Relaxed structures: Fm-3m BaSe(100) on P63/mmc WSe2(0001)

5 cells of BaSe(100) on 12 of WSe2(0001), with [001] along [11-20]; the film is strained by +3.8% and −0.2% in the plane and −0.4% along its normal. The learned potential PET-MAD placed the film on the substrate, for up to three pairs of terminations. DFT then relaxed up to 6 Å on each side of the interface, with the rest of the substrate held and the rest of the film rigid, and the same atoms of each slab alone.

The interface (30 Ba, 126 Se and 48 W atoms), relaxed in r2SCAN+rVV10:
204
Lattice="6.5986 0 0 -3.2993 17.1438 0 0 0 56" pbc="T T F"
Se 1.656 0.946 6.531
Se 4.955 0.946 6.531
Se 0.006 3.803 6.531
Se 3.306 3.803 6.531
Se 1.656 6.66 6.531
Se 4.955 6.66 6.531
Se 0.006 9.517 6.531
Se 3.306 9.517 6.531
Se -1.643 12.375 6.531
Se 1.656 12.375 6.531
Se 0.006 15.232 6.531
Se 3.306 15.232 6.531
W 0.004 1.898 8.194
W 3.303 1.898 8.194
W 1.653 4.755 8.194
W 4.953 4.755 8.194
W 0.004 7.613 8.194
W 3.303 7.613 8.194
W -1.646 10.47 8.194
W 1.653 10.47 8.194
W 0.004 13.327 8.194
W 3.303 13.327 8.194
W -1.646 16.185 8.194
W 1.653 16.185 8.194
Se 1.653 0.945 9.855
Se 4.953 0.945 9.855
Se 0.004 3.802 9.855
Se 3.303 3.802 9.855
Se 1.653 6.66 9.855
Se 4.953 6.66 9.855
Se 0.004 9.517 9.855
Se 3.303 9.517 9.855
Se -1.646 12.374 9.855
Se 1.654 12.374 9.855
Se 0.004 15.232 9.855
Se 3.303 15.232 9.855
Se 0 1.905 13.171
Se 3.299 1.905 13.171
Se 1.65 4.762 13.171
Se 4.949 4.762 13.171
Se 0 7.619 13.171
Se 3.299 7.619 13.171
Se -1.65 10.477 13.171
Se 1.65 10.477 13.171
Se 0 13.334 13.171
Se 3.299 13.334 13.171
Se -1.65 16.191 13.171
Se 1.65 16.191 13.171
W 1.65 0.952 14.837
W 4.949 0.952 14.837
W 0 3.81 14.837
W 3.299 3.81 14.837
W 1.65 6.667 14.837
W 4.949 6.667 14.837
W 0 9.524 14.837
W 3.299 9.524 14.837
W -1.65 12.382 14.837
W 1.65 12.382 14.837
W 0 15.239 14.837
W 3.299 15.239 14.837
Se 0 1.905 16.503
Se 3.299 1.905 16.503
Se 1.65 4.762 16.503
Se 4.949 4.762 16.503
Se 0 7.619 16.503
Se 3.299 7.619 16.503
Se -1.65 10.477 16.503
Se 1.65 10.477 16.503
Se 0 13.334 16.503
Se 3.299 13.334 16.503
Se -1.65 16.191 16.503
Se 1.65 16.191 16.503
Se 1.65 0.952 19.712
Se 4.949 0.952 19.712
Se 0 3.81 19.712
Se 3.299 3.81 19.712
Se 1.65 6.667 19.712
Se 4.949 6.667 19.712
Se 0 9.524 19.712
Se 3.299 9.524 19.712
Se -1.65 12.382 19.712
Se 1.65 12.382 19.712
Se 0 15.239 19.712
Se 3.299 15.239 19.712
W 0 1.905 21.379
W 3.299 1.905 21.379
W 1.65 4.762 21.379
W 4.949 4.762 21.379
W 0 7.619 21.379
W 3.299 7.619 21.379
W -1.65 10.477 21.379
W 1.65 10.477 21.379
W 0 13.334 21.379
W 3.299 13.334 21.379
W -1.65 16.191 21.379
W 1.65 16.191 21.379
Se 1.65 0.952 23.045
Se 4.949 0.952 23.045
Se 0 3.81 23.045
Se 3.299 3.81 23.045
Se 1.65 6.667 23.045
Se 4.949 6.667 23.045
Se 0 9.524 23.045
Se 3.299 9.524 23.045
Se -1.65 12.382 23.045
Se 1.65 12.382 23.045
Se 0 15.239 23.045
Se 3.299 15.239 23.045
Se -0.008 1.929 26.316
Se 3.299 1.929 26.316
Se 1.645 4.779 26.347
Se -1.654 10.463 26.319
Se 1.645 10.472 26.342
Se 0.002 13.332 26.295
Se 3.289 13.332 26.295
Se -1.654 16.202 26.273
Se 1.645 16.212 26.302
Se 4.945 4.78 26.354
Se -0.001 7.619 26.359
Se 3.292 7.619 26.359
W -0.018 15.245 27.949
W 3.309 15.245 27.949
W 1.645 0.95 27.959
W 4.945 0.97 27.982
W 0.002 3.813 28.008
W 3.289 3.813 28.008
W 1.645 6.669 28.033
W 4.945 6.68 28.025
W -0.013 9.533 28.009
W 3.303 9.533 28.009
W -1.654 12.388 27.955
W 1.645 12.398 27.985
Se -0.015 13.354 29.633
Se 3.306 13.354 29.633
Se -1.654 16.192 29.616
Se 1.645 16.185 29.612
Se 0.008 1.891 29.654
Se 3.283 1.89 29.654
Se 1.645 4.754 29.689
Se 4.945 4.756 29.677
Se -0.002 7.635 29.698
Se 3.292 7.635 29.699
Se -1.654 10.512 29.659
Se 1.645 10.506 29.662
Ba 1.645 2.72 33.045
Ba 4.944 6.158 33.045
Ba -1.654 12.985 33.042
Se 4.944 2.72 33.063
Se 1.645 6.154 33.089
Se -1.654 9.543 33.097
Ba 1.645 9.544 33.094
Se 1.645 12.988 33.077
Se -1.654 16.437 33.111
Ba 1.645 16.433 33.127
Se 1.645 2.711 36.304
Ba 4.944 2.724 36.313
Ba 1.645 6.134 36.321
Se 4.944 6.139 36.309
Ba -1.654 9.566 36.331
Se 1.645 9.568 36.33
Se -1.654 12.995 36.303
Ba 1.645 12.991 36.317
Ba -1.654 16.426 36.339
Se 1.645 16.428 36.343
Ba 1.645 2.711 39.617
Se 4.944 2.711 39.617
Se 1.645 6.14 39.617
Ba 4.944 6.14 39.617
Se -1.654 9.568 39.617
Ba 1.645 9.568 39.617
Ba -1.654 12.997 39.617
Se 1.645 12.997 39.617
Se -1.654 16.426 39.617
Ba 1.645 16.426 39.617
Se 1.645 2.711 42.909
Ba 4.944 2.711 42.909
Ba 1.645 6.14 42.909
Se 4.944 6.14 42.909
Ba -1.654 9.568 42.909
Se 1.645 9.568 42.909
Se -1.654 12.997 42.909
Ba 1.645 12.997 42.909
Ba -1.654 16.426 42.909
Se 1.645 16.426 42.909
Ba 1.648 2.715 46.213
Se 4.946 2.71 46.206
Se 1.647 6.139 46.206
Ba 4.947 6.144 46.213
Se -1.653 9.568 46.206
Ba 1.648 9.573 46.213
Ba -1.652 13.002 46.213
Se 1.647 12.996 46.206
Se -1.653 16.425 46.206
Ba 1.648 16.43 46.213
Se 1.647 2.71 49.445
Ba 4.946 2.712 49.419
Ba 1.646 6.14 49.419
Se 4.946 6.139 49.445
Ba -1.653 9.569 49.419
Se 1.647 9.568 49.445
Se -1.652 12.997 49.445
Ba 1.646 12.998 49.419
Ba -1.653 16.427 49.419
Se 1.647 16.425 49.445

The strained slab of Fm-3m BaSe(100) alone (30 Ba and 30 Se atoms), relaxed in r2SCAN+rVV10:
60
Lattice="6.5986 0 0 -3.2993 17.1438 0 0 0 30.24" pbc="T T F"
Se 4.947 2.709 6.934
Se 1.647 6.139 6.934
Se -1.652 9.569 6.935
Se 1.645 12.997 6.934
Se -1.651 16.426 6.935
Ba 1.648 2.712 6.963
Ba 4.947 6.141 6.963
Ba 1.647 9.57 6.963
Ba -1.649 12.998 6.963
Ba 1.645 16.426 6.962
Se 1.646 2.712 10.177
Ba 4.947 2.711 10.17
Ba 1.647 6.141 10.171
Se 4.945 6.14 10.178
Ba -1.654 9.57 10.171
Se 1.645 9.569 10.179
Se -1.654 12.997 10.179
Ba 1.646 12.999 10.171
Ba -1.654 16.428 10.171
Se 1.647 16.426 10.178
Ba 1.646 2.711 13.478
Se 4.945 2.711 13.478
Se 1.645 6.14 13.478
Ba 4.945 6.14 13.478
Se -1.654 9.568 13.478
Ba 1.645 9.568 13.478
Ba -1.654 12.997 13.478
Se 1.645 12.997 13.478
Se -1.654 16.426 13.478
Ba 1.645 16.426 13.478
Se 1.646 2.711 16.77
Ba 4.945 2.711 16.77
Ba 1.645 6.14 16.77
Se 4.945 6.14 16.77
Ba -1.654 9.568 16.77
Se 1.645 9.568 16.77
Se -1.654 12.997 16.77
Ba 1.645 12.997 16.77
Ba -1.654 16.426 16.77
Se 1.645 16.426 16.77
Ba 1.648 2.715 20.074
Se 4.946 2.71 20.067
Se 1.647 6.139 20.067
Ba 4.947 6.144 20.074
Se -1.652 9.568 20.067
Ba 1.648 9.573 20.074
Ba -1.651 13.002 20.074
Se 1.647 12.996 20.067
Se -1.652 16.425 20.067
Ba 1.648 16.43 20.074
Se 1.647 2.71 23.306
Ba 4.946 2.712 23.28
Ba 1.647 6.14 23.28
Se 4.947 6.139 23.306
Ba -1.653 9.569 23.28
Se 1.647 9.568 23.306
Se -1.652 12.997 23.306
Ba 1.647 12.998 23.28
Ba -1.653 16.427 23.28
Se 1.647 16.425 23.306
